Relaxed structures from a DFT study of these cases:
- (cyclopentadienyl)tris(dimethylamido)hafnium adsorbed on a full inhibitor layer of acetic acid (bound by AcOH → C2H3O2* + ½ H2; 7.6 per nm²), less one molecule per cell, on bare Ru(0001)
- (cyclopentadienyl)tris(dimethylamido)hafnium adsorbed on a full inhibitor layer of acetic acid (bound by AcOH → C2H3O2* + ½ H2; 7.6 per nm²) on bare Ru(0001)
- the reaction HfCp(NMe2)3 → C11H22HfN3* + H* (by C-H scission; HfCp(NMe2)3 = (cyclopentadienyl)tris(dimethylamido)hafnium) at a full inhibitor layer of acetic acid (bound by AcOH → C2H3O2* + ½ H2; 7.6 per nm²), less one molecule per cell, on bare Ru(0001)
- the reaction [C2H3O2]* + HfCp(NMe2)3 → NMe2* + [C2H3O2]Hf(C5H5)(NMe2)2* (HfCp(NMe2)3 = (cyclopentadienyl)tris(dimethylamido)hafnium) at a full inhibitor layer of acetic acid (bound by AcOH → C2H3O2* + ½ H2; 7.6 per nm²), less one molecule per cell, on bare Ru(0001)
- the reaction HfCp(NMe2)3 → Hf(C5H5)(NMe2)2* + NMe2* (HfCp(NMe2)3 = (cyclopentadienyl)tris(dimethylamido)hafnium) at a full inhibitor layer of acetic acid (bound by AcOH → C2H3O2* + ½ H2; 7.6 per nm²), less one molecule per cell, on bare Ru(0001)
- the reaction HfCp(NMe2)3 → C11H22HfN3* + H* (by C-H scission; HfCp(NMe2)3 = (cyclopentadienyl)tris(dimethylamido)hafnium) at a full inhibitor layer of acetic acid (bound by AcOH → C2H3O2* + ½ H2; 7.6 per nm²) on bare Ru(0001)
- the reaction [C2H3O2]* + HfCp(NMe2)3 → NMe2* + [C2H3O2]Hf(C5H5)(NMe2)2* (HfCp(NMe2)3 = (cyclopentadienyl)tris(dimethylamido)hafnium) at a full inhibitor layer of acetic acid (bound by AcOH → C2H3O2* + ½ H2; 7.6 per nm²) on bare Ru(0001)
- the reaction HfCp(NMe2)3 → Hf(C5H5)(NMe2)2* + NMe2* (HfCp(NMe2)3 = (cyclopentadienyl)tris(dimethylamido)hafnium) at a full inhibitor layer of acetic acid (bound by AcOH → C2H3O2* + ½ H2; 7.6 per nm²) on bare Ru(0001)

They can include metastable forms and reference structures, such as a clean host or a free molecule. Learned potentials proposed many of the starting structures, and made any amorphous part.

A slab (C33H56HfN3O22Ru100, net moment 0.4 μB), relaxed in r2SCAN+rVV10 with the first 50 atoms held:
215
Lattice="13.485 0 0 -6.7425 11.6784 0 0 0 30" pbc="T T F"
Ru 0 1.557 6
Ru 2.697 1.557 6
Ru 5.394 1.557 6
Ru 8.091 1.557 6
Ru 10.788 1.557 6
Ru -1.349 3.893 6
Ru 1.348 3.893 6
Ru 4.045 3.893 6
Ru 6.742 3.893 6
Ru 9.439 3.893 6
Ru -2.697 6.229 6
Ru 0 6.229 6
Ru 2.697 6.229 6
Ru 5.394 6.229 6
Ru 8.091 6.229 6
Ru -4.046 8.564 6
Ru -1.349 8.564 6
Ru 1.348 8.564 6
Ru 4.045 8.564 6
Ru 6.742 8.564 6
Ru -5.394 10.9 6
Ru -2.697 10.9 6
Ru 0 10.9 6
Ru 2.697 10.9 6
Ru 5.394 10.9 6
Ru 1.348 0.779 8.126
Ru 4.045 0.779 8.126
Ru 6.742 0.779 8.126
Ru 9.439 0.779 8.126
Ru 12.136 0.779 8.126
Ru 0 3.114 8.126
Ru 2.697 3.114 8.126
Ru 5.394 3.114 8.126
Ru 8.091 3.114 8.126
Ru 10.788 3.114 8.126
Ru -1.349 5.45 8.126
Ru 1.348 5.45 8.126
Ru 4.045 5.45 8.126
Ru 6.742 5.45 8.126
Ru 9.439 5.45 8.126
Ru -2.697 7.786 8.126
Ru 0 7.786 8.126
Ru 2.697 7.786 8.126
Ru 5.394 7.786 8.126
Ru 8.091 7.786 8.126
Ru -4.046 10.121 8.126
Ru -1.349 10.121 8.126
Ru 1.348 10.121 8.126
Ru 4.045 10.121 8.126
Ru 6.742 10.121 8.126
Ru 4.049 3.888 10.245
Ru 2.689 6.225 10.241
Ru 5.388 6.223 10.241
Ru -4.041 8.557 10.248
Ru 4.043 8.567 10.239
Ru 6.746 8.563 10.244
Ru -5.394 10.902 10.245
Ru 5.394 10.909 10.24
Ru 0.006 1.561 10.252
Ru 2.702 1.552 10.259
Ru 5.4 1.553 10.26
Ru 8.091 1.555 10.259
Ru 10.793 1.56 10.26
Ru -1.347 3.892 10.26
Ru 1.35 3.895 10.254
Ru 6.749 3.896 10.258
Ru 9.441 3.891 10.267
Ru -2.705 6.227 10.257
Ru -0.005 6.23 10.254
Ru 8.092 6.223 10.254
Ru -1.352 8.565 10.26
Ru 1.348 8.567 10.251
Ru -2.698 10.897 10.263
Ru -0.005 10.898 10.262
Ru 2.698 10.902 10.26
Ru 1.352 0.736 12.295
Ru 4.073 0.79 12.309
Ru 6.775 0.75 12.3
Ru 9.487 0.791 12.306
Ru 12.146 0.77 12.29
Ru 0.038 3.108 12.3
Ru 2.682 3.121 12.287
Ru 5.395 3.094 12.287
Ru 8.098 3.124 12.3
Ru 10.82 3.138 12.306
Ru -1.37 5.443 12.289
Ru 1.338 5.478 12.291
Ru 4.044 5.45 12.266
Ru 6.69 5.481 12.313
Ru 9.391 5.455 12.32
Ru -2.709 7.792 12.303
Ru 0.024 7.773 12.291
Ru 2.734 7.803 12.275
Ru 5.421 7.8 12.253
Ru 8.072 7.793 12.28
Ru -4.086 10.121 12.302
Ru -1.372 10.096 12.311
Ru 1.338 10.132 12.297
Ru 4.064 10.095 12.294
Ru 6.731 10.089 12.265
H 6.738 8.55 13.377
O 5.343 2.916 14.345
O 4.116 5.486 14.313
O 1.386 0.518 14.379
O 6.962 0.572 14.365
O 12.021 0.727 14.359
O 9.774 0.84 14.382
O 4.247 0.957 14.397
O 0.271 3.077 14.376
O 2.513 3.133 14.355
O 8.135 3.289 14.354
O 11.004 3.329 14.4
O -1.462 5.324 14.356
O 9.112 5.319 14.423
O 6.352 5.613 14.443
O 1.291 5.681 14.362
O 0.17 7.623 14.36
O -2.636 7.944 14.371
O 2.947 7.941 14.352
O -1.487 9.881 14.382
O 4.08 9.874 14.405
O -4.249 10.248 14.407
O 1.291 10.281 14.377
C 10.906 0.831 14.936
C 4.866 1.912 14.937
C 1.398 3.084 14.936
C 5.197 5.533 14.948
C 0.761 6.669 14.931
C -2.02 8.885 14.941
C 0.799 11.294 14.943
C -1.95 4.33 14.951
C 8.57 4.305 14.952
C 3.496 8.9 14.95
C -4.737 11.269 14.964
H 6.586 9.551 15.094
H 8.006 7.994 15.161
C 8 7.793 16.233
C 6.495 9.595 16.174
C 10.937 0.948 16.436
C 5.08 1.883 16.428
C 1.426 3.061 16.44
C 5.054 5.5 16.448
C 0.82 6.704 16.434
H 7.649 6.774 16.381
C -1.919 8.81 16.44
C -4.544 11.412 16.448
C 0.898 11.372 16.442
C 8.414 4.274 16.451
C -1.883 4.367 16.453
C 3.51 8.806 16.453
H 3.155 0.233 16.595
H 6.069 2.286 16.641
H -4.457 7.873 16.587
H 5.861 10.357 16.601
H 7.928 0.704 16.728
H 7.369 4.47 16.685
H 4.016 5.695 16.708
H 4.236 8.043 16.737
H 5.009 0.868 16.811
H 11.897 1.351 16.752
H 10.125 1.587 16.776
H 0.543 2.559 16.831
H 2.324 2.56 16.79
H 8.656 3.277 16.82
H 1.445 4.091 16.801
H -0.854 4.177 16.753
H 5.315 4.503 16.803
H -2.164 5.363 16.797
H 0.034 6.064 16.835
H 1.784 6.329 16.774
H 0.652 7.715 16.796
H -1.951 7.767 16.751
H 2.535 8.493 16.813
H -0.992 9.27 16.774
H 1.617 10.65 16.819
H 1.413 0.352 16.872
H 4.334 2.508 16.922
H 10.963 3.618 16.905
H 9.039 5.02 16.931
H 5.712 6.219 16.938
N 7.133 8.752 16.947
H -2.756 9.346 16.891
H 3.792 9.749 16.91
H -4.512 10.444 16.942
H -0.08 11.165 16.876
H 4.048 11.642 16.885
H 6.51 11.652 18.155
H -3.177 6.926 18.314
H 8.645 6.408 18.593
H 4.407 7.824 18.919
H 4.389 6.073 19.084
C -3.978 6.895 19.062
Hf 7.245 8.67 19.125
C 6.579 11.121 19.09
H 4.534 10.263 19.316
C 4.758 6.999 19.543
N -4.316 8.229 19.542
H -2.329 8.918 19.468
N 6.205 6.992 19.652
C 5.535 10.388 19.705
H -4.806 11.486 19.699
H 9.839 6.248 19.886
C -5.767 11.042 19.915
H 6.408 4.912 19.952
C -3.168 8.842 20.172
C 6.634 5.864 20.454
H 4.279 7.092 20.531
H -3.403 9.844 20.526
H 7.705 5.898 20.648
C 6.032 9.856 20.92
H -2.821 8.247 21.029
C 7.385 10.254 21.044
H 6.118 5.849 21.426
H 5.483 9.242 21.617
H -5.438 9.989 21.854
